Relaxed structures: amorphous Si63Al37 oxynitride with 12% N

A learned potential made each cell by melting and quenching, and DFT then relaxed it at 0 K.

A cell of the glass, with its volume free (Al14N8O57Si24), relaxed in r2SCAN+rVV10:
103
Lattice="10.9432 0 0 0 10.9432 0 0 0 10.9432" pbc="T T T"
O 5.854 4.094 0.086
O 8.647 4.246 0.141
O 9.816 8.841 0.094
O 4.004 8.893 0.169
O 2.768 6.029 0.445
O 8.182 0.668 0.459
N 3.749 2.881 0.485
Al 6.589 7.182 0.765
Si 2.563 9.405 0.767
O 2.584 0.023 1.086
O 5.885 10.503 1.212
Si 7.032 0.672 1.541
O 6.431 2.148 1.54
Al 2.688 1.668 1.626
Si 9.853 9.43 1.59
Si 5.03 2.958 1.66
O 5.092 6.818 1.679
Si 3.274 6.743 1.826
O 10.611 10.85 1.781
O 7.873 6.983 1.89
O 8.27 9.507 1.968
N 2.414 8.257 2.065
O 10.623 8.353 2.533
O 4.146 1.878 2.647
N 1.297 1.901 2.919
O 5.292 4.019 2.971
O 7.335 0.344 3.203
Si 0.375 0.452 3.194
N 3.332 5.805 3.182
Al 5.177 5.888 3.317
Si 1.158 8.479 3.268
Si 8.242 6.877 3.441
Si 7.481 9.572 3.378
O 5.926 9.194 3.58
O 1.254 10.065 3.699
O 9.563 6.11 3.916
O 6.986 5.88 3.954
Al 4.408 2.806 4.123
O 10.112 0.649 4.241
Si 1.401 3.065 4.21
O 0.588 4.497 4.181
O 8.233 8.358 4.188
O 7.672 2.927 4.359
N 1.212 7.235 4.452
O 2.924 3.463 4.598
Al 7.004 1.412 4.69
Si 0.068 5.973 4.67
Al 2.905 6.543 4.763
N 4.656 7.224 4.946
Al 7.371 4.445 4.999
Si 5.211 8.82 5.02
N 5.265 1.626 5.154
O 4.107 9.995 5.321
O 0.937 2.306 5.608
O 7.79 0.193 5.742
Al 9.595 0.488 5.863
Si 4.384 0.509 6.005
O 5.981 4.826 6.132
O 6.287 8.896 6.212
O 10.749 5.96 6.292
O 8.463 4.749 6.354
Al 5.075 6.341 6.492
O 10.028 9.898 6.581
O 3.022 1.023 6.7
O 3.346 5.919 6.746
Si 1.89 2.152 6.912
O 9.467 1.813 6.985
Al 7.096 10.169 7.07
O 5.429 0.166 7.3
Si 9.695 5.331 7.337
O 2.549 3.547 7.358
Al 7.127 5.156 7.534
O 6.124 6.672 7.868
Si 2.917 4.944 8.015
O 0.889 1.773 8.117
Si 10.35 2.477 8.123
O 8.075 8.979 8.134
Si 9.742 9.433 8.072
O 8.622 6.313 8.159
N 10.296 4.165 8.361
O 10.675 8.231 8.639
O 7.33 0.62 8.689
Si 5.723 0.864 8.765
O 7.161 4.042 8.838
O 1.838 5.669 8.949
Al 7.368 7.461 8.898
O 4.157 4.644 9.048
O 5.109 2.292 9.057
O 9.863 10.624 9.109
O 9.79 2.18 9.689
O 5.049 10.734 9.727
Al 8.76 0.764 9.807
Si 4.581 3.464 10.078
Al 10.117 3.876 10.235
Si 0.142 8.242 10.214
Si 7.294 4.587 10.335
O 7.125 6.238 10.316
Si 1.448 5.596 10.542
O 6.483 8.525 10.473
O 1.47 9.094 10.537
O 0.294 6.722 10.713
O 0.734 4.211 10.935
Si 5.37 9.68 10.871

A cell of the glass, with its volume free (Al14N8O57Si24), relaxed in r2SCAN+rVV10:
103
Lattice="10.842 0 0 0 10.842 0 0 0 10.842" pbc="T T T"
O 1.422 10.501 0.006
O 4.232 2.821 0.202
Al 6.503 6.47 0.282
Al 4.518 4.58 0.469
O 3.008 8.512 0.476
O 3.992 0.135 0.666
O 4.758 6.546 0.836
O 7.488 7.822 0.767
N 2.058 4.646 0.944
O 0.202 6.807 0.886
O 7.409 10.461 0.854
N 9.892 9.379 1.016
Al 7.357 1.309 1.081
O 7.892 3.095 1.072
Si 8.215 9.14 1.246
Si 4.262 1.616 1.265
Si 3.804 7.617 1.536
Si 1.295 5.962 1.684
O 5.783 1.555 1.995
O 6.799 5.588 2.071
Si 7.682 4.229 2.22
O 4.454 4.431 2.317
O 3.159 1.9 2.393
O 2.579 6.829 2.427
O 4.755 8.547 2.442
Al 2.872 3.595 2.46
O 9.143 4.829 2.487
Al 10.251 9.502 2.778
O 8.248 1.361 2.918
O 8.416 9.069 2.975
O 0.679 5.463 3.116
O 10.643 0.279 3.239
O 6.824 3.538 3.453
Al 5.665 5.105 3.472
O 10.434 2.947 3.616
Si 10.255 4.55 3.59
O 0.356 8.357 3.629
Si 9.719 1.462 3.728
Al 6.595 1.646 3.658
Si 4.939 9.435 3.757
O 6.163 10.525 3.777
O 3.523 10.024 4.104
N 2.506 4.01 4.211
Al 2.586 5.824 4.214
O 4.3 6.296 4.334
Al 7.396 9.33 4.371
O 5.789 8.394 4.804
O 2.238 1.294 5.045
O 9.764 5.288 4.975
N 6.613 5.755 5
Si 0.742 8.247 5.176
O 9.383 1.297 5.304
O 1.557 6.736 5.339
O 6.796 1.707 5.392
Si 2.745 2.832 5.377
Si 2.692 10.632 5.365
Si 5.409 6.817 5.479
O 1.515 9.577 5.625
O 8.322 9.496 5.732
O 4.332 2.638 5.846
Al 8.072 5.12 5.773
Si 8.164 1.88 6.195
Al 0.047 6.067 6.265
N 10.389 7.811 6.281
O 8.557 3.484 6.394
O 3.697 10.496 6.617
O 1.907 3.216 6.711
Si 9.315 8.96 6.882
O 4.844 6.96 6.952
Si 4.988 2.946 7.327
O 0.055 4.863 7.436
O 8.385 5.771 7.394
O 10.185 10.248 7.381
O 4.478 4.413 7.634
N 8.126 1.085 7.745
O 6.555 3.118 7.934
Al 9.397 4.21 7.902
O 10.666 2.026 7.966
O 8.361 8.356 8.05
Si 3.662 0.311 8.094
Si 1.401 2.512 8.059
N 5.009 1.355 8.17
Si 9.736 0.682 8.255
O 2.289 1.167 8.252
Al 4.971 5.91 8.417
Si 6.674 1.559 8.547
Si 8.022 6.872 8.632
N 6.493 6.624 9.236
O 3.542 9.971 9.195
O 1.658 3.452 9.339
O 8.867 3.763 9.425
O 1.161 6.057 9.549
O 0.222 8.533 9.633
O 9.302 6.565 9.673
O 9.922 0.225 9.792
O 3.671 5.31 9.785
Si 2.108 4.826 10.04
O 6.959 1.755 10.143
Si 10.801 7 10.101
Al 7.41 3.532 10.215
Si 10.776 9.88 10.54
O 6.186 4.634 10.721
Si 2.964 10.024 10.71

A cell of the glass, with its volume free (Al13N7O55Si23), relaxed in r2SCAN+rVV10:
98
Lattice="10.7469 0 0 0 10.7469 0 0 0 10.7469" pbc="T T T"
O 6.292 2.047 0.046
O 2.239 4.199 0.318
Si 3.145 2.88 0.373
O 2.246 1.536 0.472
O 8.871 1.554 0.674
Al 7.648 2.805 0.801
O 10.705 8.181 0.766
O 9.815 5.639 1.018
Al 9.244 10.686 1.11
O 7.016 7.51 1.248
Si 5.464 7.069 1.271
O 0.319 0.106 1.382
Si 10.455 6.891 1.737
O 3.942 2.945 1.812
O 5.423 5.594 1.992
O 1.268 6.563 2.091
O 4.588 8.167 2.101
O 7.295 3.659 2.252
O 2.554 9.925 2.547
O 8.69 9.949 2.55
Si 1.104 10.561 2.837
Si 6.36 4.722 2.94
O 9.582 7.433 2.991
Si 3.739 9 3.145
Si 3.702 3.638 3.241
O 3.079 5.107 3.165
Si 2.074 6.319 3.429
O 1.096 1.238 3.534
Si 9.472 8.967 3.538
O 0.272 9.48 3.685
O 5.232 3.863 3.941
O 7.086 5.734 3.956
O 2.937 7.743 3.978
O 4.68 9.99 3.98
O 2.976 2.738 4.359
O 0.478 3.592 4.469
Si 1.419 2.281 4.724
N 1.147 6.227 4.803
O 8.834 9.013 4.997
O 9.284 5.179 5.243
O 5.698 1.475 5.301
Si 0.154 4.967 5.29
Si 7.766 5.628 5.393
Si 5.231 10.671 5.36
Al 5.401 3.137 5.674
Al 2.319 7.322 5.711
O 6.442 9.667 5.812
O 1.262 1.644 6.157
O 6.788 4.444 6.174
O 7.583 7.079 6.176
Si 7.755 8.813 6.156
O 3.677 6.485 6.299
O 4.012 10.496 6.379
O 1.758 8.559 6.71
O 0.575 4.712 6.822
N 4.16 3.758 6.902
O 10.156 7.377 7.042
O 10.601 10.265 7.217
Si 0.31 8.677 7.329
Si 4.164 5.451 7.378
Al 1.03 0.906 7.746
N 8.17 9.029 7.775
Si 6.752 4.726 7.927
Al 8.649 7.132 7.945
Si 3.995 10.409 8.024
O 9.825 2.814 8.08
Si 0.272 3.831 8.098
O 8.261 5.319 8.067
N 5.585 5.963 8.155
O 1.648 2.907 8.35
Si 3.225 3.388 8.286
O 2.579 0.36 8.383
O 6.453 3.212 8.433
O 4.159 8.833 8.382
O 2.945 5.08 8.548
N 5.402 0.542 8.591
Al 6.923 10.228 8.703
O 8.223 0.721 8.806
Al 9.54 10.185 8.817
O 0.138 8.729 9.009
Al 5.163 7.638 9.138
O 0.188 4.928 9.347
Si 5.593 2.073 9.354
N 0.064 0.808 9.503
Al 9.233 2.006 9.576
N 4.04 2.795 9.64
O 8.708 6.952 9.746
O 6.453 8.76 9.665
Al 1.852 5.431 9.96
Al 9.28 5.274 10.138
O 1.918 7.106 10.071
O 8.557 3.674 10.278
Si 1.055 8.391 10.329
O 8.809 9.651 10.507
O 4.731 6.872 10.619
Al 7.82 8.195 10.637
O 1.931 9.714 10.587
Si 1.223 0.438 10.668

A cell of the glass, with its volume free (Al14N8O55Si23), relaxed in r2SCAN+rVV10:
100
Lattice="10.7269 0 0 0 10.7269 0 0 0 10.7269" pbc="T T T"
N 5.643 7.106 0.042
N 9.948 10.242 -0.001
N 1.835 0.622 0.202
O 7.459 1.038 0.337
O 7.773 9.112 0.364
O 10.183 7.372 0.538
Al 2.065 7.484 0.892
O 9.307 4.964 0.996
Si 10.263 8.919 1.028
O 4.503 4.665 1.152
O 3.973 0.578 1.318
O 3.509 8.54 1.322
O 1.155 8.949 1.282
Al 2.51 10.12 1.463
Al 4.975 7.585 1.675
Al 7.171 1.617 1.932
O 2.101 6.214 2.045
O 5.758 2.758 2.196
O 8.728 1.951 2.499
O 6.894 5.039 2.539
Si 5.349 4.462 2.558
Al 8.655 4.991 2.578
O 6.354 8.326 2.551
O 9.701 9.01 2.563
Al 4.683 1.318 2.747
O 0.561 2.738 2.665
O 6.216 0.44 2.803
O 3.114 2.308 3.04
N 4.906 6.278 3.105
O 8.554 6.742 3.069
O 1.952 10.515 3.283
Si 9.83 2.662 3.384
Al 6.772 6.731 3.52
Al 1.474 1.55 3.551
Si 1.869 6.518 3.597
Si 9.7 7.763 3.6
O 0.335 6.95 3.765
Al 6.08 9.659 3.779
O 4.313 10.331 3.989
Si 3.079 3.59 4.141
O 4.662 3.92 4.054
N 9.178 4.047 4.058
N 2.869 7.861 4.198
Si 2.887 9.599 4.388
O 10.456 1.423 4.457
Si 4.396 7.129 4.483
N 2.293 5.119 4.564
O 7.509 10.113 4.686
O 5.571 8.154 4.895
O 2.154 2.52 5.109
O 7.165 5.926 5.135
O 9.338 8.215 5.086
Al 8.468 4.65 5.646
Si 8.501 9.433 5.697
O 4.349 6.099 5.882
O 2.405 9.862 5.879
Si 10.126 1.205 6.043
Si 2.845 5.368 6.214
O 9.615 10.45 6.311
Al 6.082 5.734 6.49
O 0.918 1.263 6.715
O 9.267 2.378 6.668
O 9.629 5.267 6.724
Si 2.036 2.652 6.818
O 3.227 3.864 6.755
O 6.919 4.218 6.904
O 7.643 8.846 6.936
Al 1.916 10.636 7.295
O 3.17 1.367 7.408
N 1.904 6.162 7.369
O 5.5 10.469 7.397
O 0.837 3.525 7.62
Al 0.272 5.311 7.708
O 5.767 2.214 7.92
O 5.9 6.351 8.046
Si 6.832 9.73 7.98
Si 4.727 1.031 8.057
Al 9.797 2.847 8.325
Si 6.753 3.45 8.392
O 3.771 7.782 8.607
O 1.146 10.114 8.699
Si 2.663 6.575 8.837
O 7.857 10.611 8.845
O 8.222 3.229 8.946
Si 5.206 7.276 9.118
O 6.324 8.59 9.056
O 10.528 1.636 9.283
O 10.418 5.34 9.354
O 3.608 5.353 9.449
O 4.291 0.529 9.518
O 5.843 4.071 9.603
Si 0.514 0.337 9.893
O 8.194 6.704 9.935
O 1.738 7.078 10.004
O 3.543 2.836 10.327
Si 4.402 4.226 10.331
Si 7.147 7.807 10.429
Si 8.28 10.572 10.44
Si 9.571 6.014 10.544
Si 3.356 1.262 10.66

A cell of the glass, with its volume free (Al13N7O55Si23), relaxed in r2SCAN+rVV10:
98
Lattice="10.9201 0 0 0 10.9201 0 0 0 10.9201" pbc="T T T"
O 10.418 1.994 0.034
Al 3.106 5.98 0.227
O 3.778 1.994 0.344
Si 6.081 10.065 0.627
Al 9.046 3.033 0.688
O 4.493 6.99 0.652
O 4.085 4.568 1.019
Al 0.755 1.828 1.244
O 1.79 3.19 1.244
O 7.005 5.493 1.159
Si 0.497 7.204 1.24
O 1.874 6.39 1.328
N 5.978 0.681 1.353
Si 3.375 3.129 1.405
Si 1.967 9.64 1.407
O 8.25 1.848 1.558
Al 5.335 5.707 1.685
Al 8.485 6.598 1.702
O 1.436 0.262 1.777
O 0.721 8.717 1.815
O 5.971 8.903 1.826
O 9.659 4.015 1.975
O 10.174 6.557 1.975
Al 4.421 7.969 2.178
O 3.255 9.226 2.264
Si 7.239 1.048 2.481
O 7.851 10.448 2.772
O 0.036 1.94 2.921
O 3.932 2.824 2.891
O 5.075 6.641 3.085
Si 7.091 9.082 3.114
N 8.056 7.705 3.189
Si 10.331 3.445 3.305
Al 1.009 0.554 3.557
O 0.688 4.345 3.693
O 6.967 1.715 3.894
O 2.519 0.985 4.21
Si 3.579 2.161 4.331
O 0.123 10.262 4.293
O 6.074 9.317 4.373
O 9.438 3.311 4.636
O 2.405 5.982 4.58
Si 8.566 7.395 4.829
Si 1.599 4.654 4.951
O 9.139 5.877 4.987
O 2.732 3.386 5.147
O 7.017 4.194 5.145
O 4.201 7.742 5.242
O 4.782 1.981 5.319
Al 6.451 2.512 5.367
Si 8.553 4.43 5.446
O 1.531 8.266 5.391
O 9.74 8.373 5.491
Si 0.234 9.239 5.514
Si 2.725 7.206 5.6
Si 5.723 8.255 5.556
O 7.144 7.427 5.688
N 1.096 4.368 6.545
O 0.632 10.177 6.825
Si 2.382 3.248 6.888
O 1.95 1.695 7.063
O 9.022 4.255 7.054
O 2.641 6.579 7.089
O 5.478 8.829 7.05
N 6.803 2.456 7.201
N 3.73 3.904 7.705
Al 10.676 4.686 7.735
Si 1.455 0.292 7.764
O 4.966 6.315 7.998
Si 3.495 5.595 8.082
Al 5.431 3.233 8.292
Al 8.005 3.475 8.34
Si 5.25 7.865 8.332
O 7.416 10.352 8.295
Al 7.091 1.1 8.417
O 2.802 10.625 8.448
O 10.171 6.146 8.495
O 8.827 1.819 8.785
O 0.064 3.337 8.787
O 0.397 0.692 8.935
O 6.611 4.573 8.932
O 3.921 8.35 9.11
O 9.199 8.564 9.078
O 6.628 7.919 9.183
Si 10.386 1.953 9.279
Si 7.712 9.158 9.298
O 2.802 5.64 9.523
N 5.869 1.928 9.554
Si 9.828 7.179 9.649
Si 3.448 9.779 9.678
O 8.587 3.932 10.192
Al 7.462 5.278 10.323
N 4.802 10.429 10.463
O 0.181 7.44 10.572
O 8.605 6.633 10.682
O 2.234 9.596 10.739
Si 5.131 1.211 10.846
O 7.497 9.665 10.844

A cell of the glass, with its volume free (Al14N8O55Si23), relaxed in r2SCAN+rVV10:
100
Lattice="11.1383 0 0 0 11.1383 0 0 0 11.1383" pbc="T T T"
Si 6.255 2.693 0.244
Si 1.158 3.572 0.204
O 7.309 10.247 0.733
O 4.908 3.395 0.777
O 5.372 7.882 0.983
O 11.048 4.068 1.126
O 7.47 2.844 1.246
O 2.439 3.929 1.181
Si 1.567 1.084 1.375
O 1.496 10.577 1.61
O 9.201 0.711 1.746
O 3.147 1.479 1.671
Si 3.655 3.022 1.719
Si 7.81 0.019 1.982
O 3.14 8.654 2.055
Si 4.627 8.078 2.38
O 0.6 1.717 2.477
Si 10.674 4.888 2.504
O 0.282 6.327 2.495
O 6.473 0.691 2.62
O 9.058 4.89 2.562
Al 8.014 3.521 2.729
Si 2.223 9.743 2.792
Al 10.198 1.256 3.073
O 4.546 6.626 3.151
O 4.115 3.334 3.253
O 5.291 9.183 3.285
O 7.971 10.084 3.316
O 9.895 8.444 3.386
Al 0.117 7.511 3.702
Al 6.236 10.489 3.727
O 9.096 2.498 3.817
O 6.703 3.839 3.833
O 2.925 10.795 3.848
O 1.395 8.773 3.878
N 11.124 4.32 4.119
O 2.479 5.355 4.21
Si 9.389 9.739 4.151
O 10.331 11.032 4.15
Si 5.252 3.572 4.338
Si 3.803 6.199 4.512
Si 1.084 5.192 5.003
Al 9.773 3.56 5.064
Si 2.454 0.406 5.207
N 1.865 1.893 5.242
O 4.757 4.937 5.276
O 6.204 11.116 5.307
O 5.141 2.455 5.548
N 0.658 6.81 5.548
N 3.501 7.485 5.575
O 6.175 8.175 5.601
O 9.004 9.314 5.64
Al 1.852 8.445 5.656
O 1.656 10.339 6.031
Si 5.307 0.972 6.107
O 9.012 4.734 6.13
O 3.792 0.346 6.272
O 10.53 2.466 6.35
Si 1.056 2.613 6.422
Al 7.671 8.591 6.351
O 1.297 4.303 6.452
Si 4.877 7.895 6.501
O 8.228 0.665 7.031
Al 5.076 4.723 7.105
O 8.118 7.086 7.19
Si 9.038 5.731 7.348
Si 0.611 7.008 7.329
O 6.431 3.71 7.452
N 0.911 8.625 7.45
O 4.298 9.044 7.488
Al 9.664 1.447 7.612
N 5.261 6.536 7.578
Si 0.98 10.285 7.632
O 5.616 0.552 7.733
O 7.116 9.443 7.743
O 10.475 6.179 7.915
O 1.561 2.558 8.034
Al 4.015 10.637 7.951
Si 7.235 11.001 7.964
O 1.896 6.254 8.086
N 11.068 0.349 8.176
O 3.685 4.592 8.215
Al 1.903 4.369 8.339
O 8.86 2.756 8.505
Al 6.883 6.74 8.485
O 8.047 5.245 8.644
Al 3.636 6.427 8.609
O 2.367 10.941 8.572
Si 7.521 3.607 8.653
Al 1.219 1.216 9.235
O 7.482 0.121 9.521
O 1.272 4.363 9.945
O 6.636 7.54 9.938
O 6.669 3.414 9.987
O 3.939 7.442 9.952
O 5.26 9.815 10.202
Si 5.271 8.142 10.54
Si 6.426 10.885 10.693
O 5.758 1.164 11.047
N 1.215 1.819 10.967
